Relaxed structures from a DFT study of these cases:
- phenol adsorbed on bare W(110)
- the reaction phenol → OPh* + H* (by O-H scission) on bare W(110)
- the reaction phenol → C6H5O* + H* (by C-H scission) on bare W(110)

They can include metastable forms and reference structures, such as a clean host or a free molecule. Learned potentials proposed many of the starting structures, and made any amorphous part.

A slab (C6H6OW64), relaxed in r2SCAN+rVV10 with the first 32 atoms held:
77
Lattice="10.9511 0 0 -3.6504 10.3248 0 0 0 27.5" pbc="T T F"
W 0.913 1.291 6
W 3.65 1.291 6
W 6.388 1.291 6
W 9.126 1.291 6
W 0 3.872 6
W 2.738 3.872 6
W 5.476 3.872 6
W 8.213 3.872 6
W -0.913 6.453 6
W 1.825 6.453 6
W 4.563 6.453 6
W 7.301 6.453 6
W -1.825 9.034 6
W 0.913 9.034 6
W 3.65 9.034 6
W 6.388 9.034 6
W 0 0 8.235
W 2.738 0 8.235
W 5.476 0 8.235
W 8.213 0 8.235
W -0.913 2.581 8.235
W 1.825 2.581 8.235
W 4.563 2.581 8.235
W 7.301 2.581 8.235
W -1.825 5.162 8.235
W 0.913 5.162 8.235
W 3.65 5.162 8.235
W 6.388 5.162 8.235
W -2.738 7.744 8.235
W 0 7.744 8.235
W 2.738 7.744 8.235
W 5.476 7.744 8.235
W 0.914 1.274 10.466
W 3.632 1.288 10.483
W 6.376 1.3 10.478
W 9.126 1.29 10.467
W 0.012 3.867 10.478
W 2.753 3.875 10.467
W 5.476 3.888 10.47
W 8.221 3.869 10.467
W 1.838 6.447 10.485
W 7.307 6.449 10.486
W -0.908 6.452 10.473
W 4.571 6.463 10.464
W -1.821 9.025 10.483
W 0.905 9.037 10.479
W 3.65 9.032 10.474
W 6.389 9.034 10.485
W 7.334 2.569 12.626
W 10.024 2.569 12.628
W -1.809 5.152 12.64
W 6.405 5.155 12.624
W -2.734 7.734 12.644
W 0.008 7.733 12.642
W 2.737 7.747 12.641
W 5.472 7.736 12.63
W 1.862 10.302 12.622
W 4.566 10.316 12.646
W 7.292 10.316 12.614
W 1.809 2.596 12.692
W 4.611 2.565 12.75
W 0.87 5.174 12.656
W 3.666 5.158 12.735
W -0.894 10.322 12.707
C 1.98 4.198 14.602
C 3.015 1.988 14.748
C 4.35 2.549 14.915
C 1.814 2.762 14.868
C 4.433 4.009 14.868
H 1.097 4.8 14.901
C 3.268 4.849 14.884
O 2.842 0.601 14.978
H 3.688 0.208 15.246
H 5.36 4.431 15.248
H 0.972 2.374 15.426
H 5.064 2.018 15.537
H 3.283 5.762 15.466

A slab (C6H6OW64), relaxed in r2SCAN+rVV10 with the first 32 atoms held:
77
Lattice="10.9511 0 0 -3.6504 10.3248 0 0 0 27.5" pbc="T T F"
W 0.913 1.291 6
W 3.65 1.291 6
W 6.388 1.291 6
W 9.126 1.291 6
W 0 3.872 6
W 2.738 3.872 6
W 5.476 3.872 6
W 8.213 3.872 6
W -0.913 6.453 6
W 1.825 6.453 6
W 4.563 6.453 6
W 7.301 6.453 6
W -1.825 9.034 6
W 0.913 9.034 6
W 3.65 9.034 6
W 6.388 9.034 6
W 0 0 8.235
W 2.738 0 8.235
W 5.476 0 8.235
W 8.213 0 8.235
W -0.913 2.581 8.235
W 1.825 2.581 8.235
W 4.563 2.581 8.235
W 7.301 2.581 8.235
W -1.825 5.162 8.235
W 0.913 5.162 8.235
W 3.65 5.162 8.235
W 6.388 5.162 8.235
W -2.738 7.744 8.235
W 0 7.744 8.235
W 2.738 7.744 8.235
W 5.476 7.744 8.235
W 0.92 1.288 10.484
W 3.653 1.288 10.475
W 6.399 1.283 10.484
W 9.133 1.299 10.462
W 0 3.871 10.485
W 2.742 3.865 10.484
W 5.479 3.866 10.47
W 8.213 3.873 10.475
W 1.819 6.443 10.461
W 4.547 6.449 10.472
W -0.913 6.453 10.474
W 7.287 6.462 10.487
W -1.818 9.032 10.469
W 0.924 9.026 10.484
W 3.658 9.029 10.471
W 6.387 9.05 10.472
W -0.912 2.579 12.624
W 1.833 2.575 12.648
W 4.574 2.574 12.641
W 7.304 2.591 12.635
W 6.41 5.136 12.635
W 0.914 5.162 12.623
W 3.663 5.153 12.626
W -2.706 7.731 12.635
W -0.008 7.737 12.635
W -3.638 10.315 12.626
W -0.902 10.316 12.641
W 5.442 0.024 12.653
W 8.219 0.007 12.728
W -1.82 5.159 12.653
W 2.732 7.735 12.727
W 5.511 7.719 12.761
C 2.991 9.498 14.607
C 4.002 7.257 14.822
C 5.44 9.29 14.823
C 5.361 7.821 14.902
C 2.818 8.071 14.886
H 2.113 10.121 14.884
C 4.28 10.137 14.886
H 3.937 6.235 15.194
H 6.383 9.692 15.195
H 6.913 6.727 15.258
H 7.97 0.739 15.444
H 1.957 7.725 15.443
O 6.245 7.195 15.783

A slab (C6H6OW64), relaxed in r2SCAN+rVV10 with the first 32 atoms held:
77
Lattice="10.9511 0 0 -3.6504 10.3248 0 0 0 27.5" pbc="T T F"
W 0.913 1.291 6
W 3.65 1.291 6
W 6.388 1.291 6
W 9.126 1.291 6
W 0 3.872 6
W 2.738 3.872 6
W 5.476 3.872 6
W 8.213 3.872 6
W -0.913 6.453 6
W 1.825 6.453 6
W 4.563 6.453 6
W 7.301 6.453 6
W -1.825 9.034 6
W 0.913 9.034 6
W 3.65 9.034 6
W 6.388 9.034 6
W 0 0 8.235
W 2.738 0 8.235
W 5.476 0 8.235
W 8.213 0 8.235
W -0.913 2.581 8.235
W 1.825 2.581 8.235
W 4.563 2.581 8.235
W 7.301 2.581 8.235
W -1.825 5.162 8.235
W 0.913 5.162 8.235
W 3.65 5.162 8.235
W 6.388 5.162 8.235
W -2.738 7.744 8.235
W 0 7.744 8.235
W 2.738 7.744 8.235
W 5.476 7.744 8.235
W 0.909 1.309 10.483
W 3.646 1.297 10.479
W 6.397 1.281 10.485
W 9.128 1.275 10.467
W 0.016 3.876 10.467
W 2.748 3.871 10.483
W 5.478 3.868 10.473
W 8.222 3.863 10.479
W 4.569 6.448 10.486
W 7.306 6.447 10.467
W -0.912 6.454 10.467
W 1.826 6.452 10.485
W -1.838 9.042 10.478
W 0.914 9.035 10.474
W 3.643 9.023 10.465
W 6.373 9.029 10.47
W 5.472 0.001 12.641
W 4.575 2.577 12.642
W -1.819 5.181 12.629
W 0.917 5.173 12.614
W 3.661 5.162 12.644
W 6.404 5.152 12.64
W -2.715 7.717 12.627
W 0.01 7.744 12.646
W 2.745 7.75 12.63
W 5.489 7.731 12.623
W -0.879 10.298 12.622
W 1.834 2.564 12.706
W 7.276 2.618 12.656
W 10.018 2.592 12.694
W 4.572 10.312 12.736
W -3.619 10.285 12.75
C 8.566 1.899 14.605
C 0.043 1.656 14.749
C -0.042 0.21 14.915
C 8.38 0.467 14.884
H 7.706 2.531 14.905
C 9.866 2.533 14.869
C 5.909 9.972 14.867
O 1.294 2.279 14.977
H 1.948 1.61 15.237
H 5.82 8.957 15.246
H -0.998 3.456 15.426
H 7.524 0.149 15.466
H -2.955 10.038 15.538

A slab (C6H6OW64), relaxed in r2SCAN+rVV10 with the first 32 atoms held:
77
Lattice="10.9511 0 0 -3.6504 10.3248 0 0 0 27.5" pbc="T T F"
W 0.913 1.291 6
W 3.65 1.291 6
W 6.388 1.291 6
W 9.126 1.291 6
W 0 3.872 6
W 2.738 3.872 6
W 5.476 3.872 6
W 8.213 3.872 6
W -0.913 6.453 6
W 1.825 6.453 6
W 4.563 6.453 6
W 7.301 6.453 6
W -1.825 9.034 6
W 0.913 9.034 6
W 3.65 9.034 6
W 6.388 9.034 6
W 0 0 8.235
W 2.738 0 8.235
W 5.476 0 8.235
W 8.213 0 8.235
W -0.913 2.581 8.235
W 1.825 2.581 8.235
W 4.563 2.581 8.235
W 7.301 2.581 8.235
W -1.825 5.162 8.235
W 0.913 5.162 8.235
W 3.65 5.162 8.235
W 6.388 5.162 8.235
W -2.738 7.744 8.235
W 0 7.744 8.235
W 2.738 7.744 8.235
W 5.476 7.744 8.235
W 0.912 1.29 10.473
W 3.646 1.279 10.461
W 6.372 1.288 10.471
W 9.114 1.299 10.486
W 0.003 3.869 10.469
W 2.75 3.863 10.481
W 5.477 3.869 10.483
W 8.21 3.889 10.473
W 1.832 6.447 10.475
W 4.574 6.443 10.482
W -0.905 6.451 10.483
W 7.31 6.462 10.462
W -1.824 9.032 10.484
W 0.917 9.029 10.482
W 3.655 9.031 10.469
W 6.389 9.036 10.472
W -0.877 2.557 12.632
W 1.817 2.569 12.627
W -1.811 5.149 12.632
W 0.904 5.153 12.628
W -2.736 7.746 12.623
W 0.01 7.739 12.649
W 2.75 7.755 12.627
W 5.483 7.762 12.633
W -0.91 10.324 12.625
W 1.84 10.319 12.629
W 4.591 10.297 12.636
W 4.557 2.571 12.718
W 3.613 5.186 12.688
W 6.402 5.176 12.717
W -3.644 10.316 12.652
W 7.333 2.556 12.76
C 5.85 2.131 14.796
C 7.332 4.141 14.758
C 4.899 4.386 14.791
C 7.201 2.686 14.906
C 4.671 2.967 14.903
C 6.182 5.013 14.917
O 3.756 5.157 14.998
H 8.285 4.554 15.097
H 4.006 6.101 15.052
H 5.741 1.108 15.153
H 7.934 2.156 15.502
H 3.814 2.632 15.474
H 6.277 5.939 15.473

A slab (C6H6OW64), relaxed in r2SCAN+rVV10 with the first 32 atoms held:
77
Lattice="10.9511 0 0 -3.6504 10.3248 0 0 0 27.5" pbc="T T F"
W 0.913 1.291 6
W 3.65 1.291 6
W 6.388 1.291 6
W 9.126 1.291 6
W 0 3.872 6
W 2.738 3.872 6
W 5.476 3.872 6
W 8.213 3.872 6
W -0.913 6.453 6
W 1.825 6.453 6
W 4.563 6.453 6
W 7.301 6.453 6
W -1.825 9.034 6
W 0.913 9.034 6
W 3.65 9.034 6
W 6.388 9.034 6
W 0 0 8.235
W 2.738 0 8.235
W 5.476 0 8.235
W 8.213 0 8.235
W -0.913 2.581 8.235
W 1.825 2.581 8.235
W 4.563 2.581 8.235
W 7.301 2.581 8.235
W -1.825 5.162 8.235
W 0.913 5.162 8.235
W 3.65 5.162 8.235
W 6.388 5.162 8.235
W -2.738 7.744 8.235
W 0 7.744 8.235
W 2.738 7.744 8.235
W 5.476 7.744 8.235
W 0.903 1.299 10.484
W 3.646 1.293 10.47
W 6.391 1.277 10.476
W 9.12 1.3 10.47
W 0.005 3.881 10.462
W 2.738 3.873 10.473
W 5.489 3.863 10.487
W 8.227 3.872 10.477
W -0.918 6.458 10.484
W 1.824 6.454 10.484
W 4.564 6.453 10.475
W 7.297 6.457 10.47
W -1.827 9.036 10.473
W 0.906 9.039 10.484
W 3.642 9.024 10.459
W 6.379 9.042 10.481
W 2.728 0.006 12.641
W 5.46 0.013 12.632
W 1.831 2.587 12.634
W 4.529 2.595 12.63
W 0.91 5.164 12.625
W 3.644 5.169 12.649
W 6.371 5.187 12.632
W 9.113 5.172 12.625
W -0.004 7.749 12.648
W 2.735 7.742 12.621
W 5.473 7.737 12.638
W 8.202 7.752 12.64
W 8.215 0.002 12.709
W -0.912 2.588 12.727
W -3.613 10.295 12.651
W 7.261 2.61 12.781
C 9.771 0.77 14.611
C 7.32 0.99 14.804
C 8.478 0.124 14.862
H 10.625 0.129 14.911
C 9.95 2.196 14.899
C 7.436 2.446 14.94
C 8.775 3.011 14.893
H 6.387 0.558 15.171
H 8.87 4.038 15.242
H 4.246 8.66 15.271
H -0.116 2.531 15.425
H 6.675 2.969 15.505
O 4.836 9.319 15.671

A slab (C6H6OW64), relaxed in r2SCAN+rVV10 with the first 32 atoms held:
77
Lattice="10.9511 0 0 -3.6504 10.3248 0 0 0 27.5" pbc="T T F"
W 0.913 1.291 6
W 3.65 1.291 6
W 6.388 1.291 6
W 9.126 1.291 6
W 0 3.872 6
W 2.738 3.872 6
W 5.476 3.872 6
W 8.213 3.872 6
W -0.913 6.453 6
W 1.825 6.453 6
W 4.563 6.453 6
W 7.301 6.453 6
W -1.825 9.034 6
W 0.913 9.034 6
W 3.65 9.034 6
W 6.388 9.034 6
W 0 0 8.235
W 2.738 0 8.235
W 5.476 0 8.235
W 8.213 0 8.235
W -0.913 2.581 8.235
W 1.825 2.581 8.235
W 4.563 2.581 8.235
W 7.301 2.581 8.235
W -1.825 5.162 8.235
W 0.913 5.162 8.235
W 3.65 5.162 8.235
W 6.388 5.162 8.235
W -2.738 7.744 8.235
W 0 7.744 8.235
W 2.738 7.744 8.235
W 5.476 7.744 8.235
W -0.016 3.856 10.449
W 0.927 9.047 10.449
W 0.919 1.279 10.464
W 3.645 1.297 10.464
W 6.39 1.302 10.478
W 9.125 1.284 10.481
W 2.72 3.888 10.489
W 5.455 3.885 10.488
W 8.193 3.872 10.47
W -0.903 6.433 10.492
W 1.823 6.466 10.499
W 4.562 6.452 10.488
W 7.303 6.453 10.485
W -1.806 9.015 10.492
W 3.674 9.042 10.465
W 6.402 9.026 10.482
W 2.756 0.019 12.635
W 5.481 0.054 12.597
W 1.802 2.548 12.626
W 10.023 2.522 12.592
W 4.542 2.592 12.641
W 7.294 2.587 12.643
W 9.099 5.13 12.646
W 6.383 5.172 12.648
W 5.496 7.749 12.647
W 2.776 7.806 12.616
W -3.631 10.301 12.647
W 4.569 10.322 12.644
W 0.871 5.068 12.723
W 3.658 5.138 12.735
W -2.725 7.754 12.675
W 0.033 7.829 12.759
C -0.569 5.434 14.637
C 1.531 7.347 14.616
C 1.824 5.908 14.744
C -0.895 6.879 14.773
H -1.343 4.739 14.991
C 0.786 4.982 14.963
O 3.139 5.475 15.013
C 0.181 7.802 14.955
H 2.323 8.027 14.974
H 3.716 6.248 15.15
H -1.862 7.139 15.205
H 0.975 4.03 15.438
H 0.038 8.738 15.475

A slab (C6H6OW64), relaxed in r2SCAN+rVV10 with the first 32 atoms held:
77
Lattice="10.9511 0 0 -3.6504 10.3248 0 0 0 27.5" pbc="T T F"
W 0.913 1.291 6
W 3.65 1.291 6
W 6.388 1.291 6
W 9.126 1.291 6
W 0 3.872 6
W 2.738 3.872 6
W 5.476 3.872 6
W 8.213 3.872 6
W -0.913 6.453 6
W 1.825 6.453 6
W 4.563 6.453 6
W 7.301 6.453 6
W -1.825 9.034 6
W 0.913 9.034 6
W 3.65 9.034 6
W 6.388 9.034 6
W 0 0 8.235
W 2.738 0 8.235
W 5.476 0 8.235
W 8.213 0 8.235
W -0.913 2.581 8.235
W 1.825 2.581 8.235
W 4.563 2.581 8.235
W 7.301 2.581 8.235
W -1.825 5.162 8.235
W 0.913 5.162 8.235
W 3.65 5.162 8.235
W 6.388 5.162 8.235
W -2.738 7.744 8.235
W 0 7.744 8.235
W 2.738 7.744 8.235
W 5.476 7.744 8.235
W 0.907 1.288 10.473
W 3.644 1.279 10.454
W 6.37 1.292 10.472
W 9.11 1.301 10.486
W 0 3.87 10.469
W 2.745 3.861 10.476
W 5.465 3.879 10.493
W 8.207 3.887 10.472
W 1.839 6.443 10.488
W 4.577 6.447 10.478
W -0.904 6.45 10.48
W 7.312 6.462 10.454
W -1.823 9.032 10.48
W 0.916 9.028 10.478
W 3.652 9.034 10.472
W 6.391 9.037 10.474
W 2.736 0.003 12.62
W 5.465 0.011 12.623
W -0.891 2.557 12.63
W 1.81 2.576 12.616
W -1.813 5.148 12.627
W 0.9 5.164 12.63
W 5.502 7.747 12.624
W 8.212 7.742 12.617
W 0.007 7.752 12.648
W 2.722 7.772 12.644
W -3.639 10.315 12.645
W 4.549 2.578 12.712
W 6.4 5.174 12.705
W 4.58 10.311 12.654
W 7.319 2.551 12.767
W 3.604 5.191 12.802
H 4.219 8.623 13.737
C 5.807 2.123 14.828
C 7.252 4.153 14.824
C 4.789 4.376 14.784
O 3.704 5.151 14.813
C 7.141 2.702 14.929
C 4.619 2.941 14.9
C 6.089 5.005 14.896
H 5.716 1.093 15.171
H 8.196 4.577 15.167
H 3.736 2.579 15.412
H 6.141 5.964 15.396
H 7.898 2.164 15.488

A slab (C6H6OW64), relaxed in r2SCAN+rVV10 with the first 32 atoms held:
77
Lattice="10.9511 0 0 -3.6504 10.3248 0 0 0 27.5" pbc="T T F"
W 0.913 1.291 6
W 3.65 1.291 6
W 6.388 1.291 6
W 9.126 1.291 6
W 0 3.872 6
W 2.738 3.872 6
W 5.476 3.872 6
W 8.213 3.872 6
W -0.913 6.453 6
W 1.825 6.453 6
W 4.563 6.453 6
W 7.301 6.453 6
W -1.825 9.034 6
W 0.913 9.034 6
W 3.65 9.034 6
W 6.388 9.034 6
W 0 0 8.235
W 2.738 0 8.235
W 5.476 0 8.235
W 8.213 0 8.235
W -0.913 2.581 8.235
W 1.825 2.581 8.235
W 4.563 2.581 8.235
W 7.301 2.581 8.235
W -1.825 5.162 8.235
W 0.913 5.162 8.235
W 3.65 5.162 8.235
W 6.388 5.162 8.235
W -2.738 7.744 8.235
W 0 7.744 8.235
W 2.738 7.744 8.235
W 5.476 7.744 8.235
W 0.916 1.304 10.478
W 3.645 1.299 10.482
W 6.395 1.282 10.497
W 9.114 1.279 10.466
W 0.023 3.88 10.455
W 2.747 3.869 10.482
W 5.479 3.866 10.48
W 8.222 3.865 10.478
W 4.569 6.448 10.482
W 7.308 6.447 10.469
W -0.913 6.455 10.469
W 1.827 6.454 10.486
W -1.837 9.042 10.481
W 0.914 9.031 10.471
W 3.642 9.018 10.464
W 6.379 9.028 10.469
W 10.035 2.573 12.628
W 0.917 5.181 12.606
W 3.663 5.158 12.643
W 6.395 5.157 12.647
W 9.125 5.161 12.626
W -2.718 7.714 12.631
W 0.019 7.749 12.64
W 5.494 7.728 12.624
W 2.751 7.754 12.628
W -0.888 10.311 12.621
W 1.836 2.561 12.718
W 4.553 2.59 12.665
W 1.828 10.307 12.651
W 4.607 10.297 12.705
W 7.27 2.648 12.776
W -3.606 10.285 12.763
H 5.801 1.67 13.772
C 8.487 1.924 14.366
C -0.032 1.746 14.732
C 8.338 0.53 14.831
C 9.753 2.592 14.764
C -0.107 0.304 14.937
O 1.212 2.385 14.979
C 5.86 10.056 14.973
H 7.425 0.221 15.33
H -1.18 3.532 15.302
H 1.836 1.754 15.369
H 5.776 9.061 15.401
H -2.983 10.145 15.526
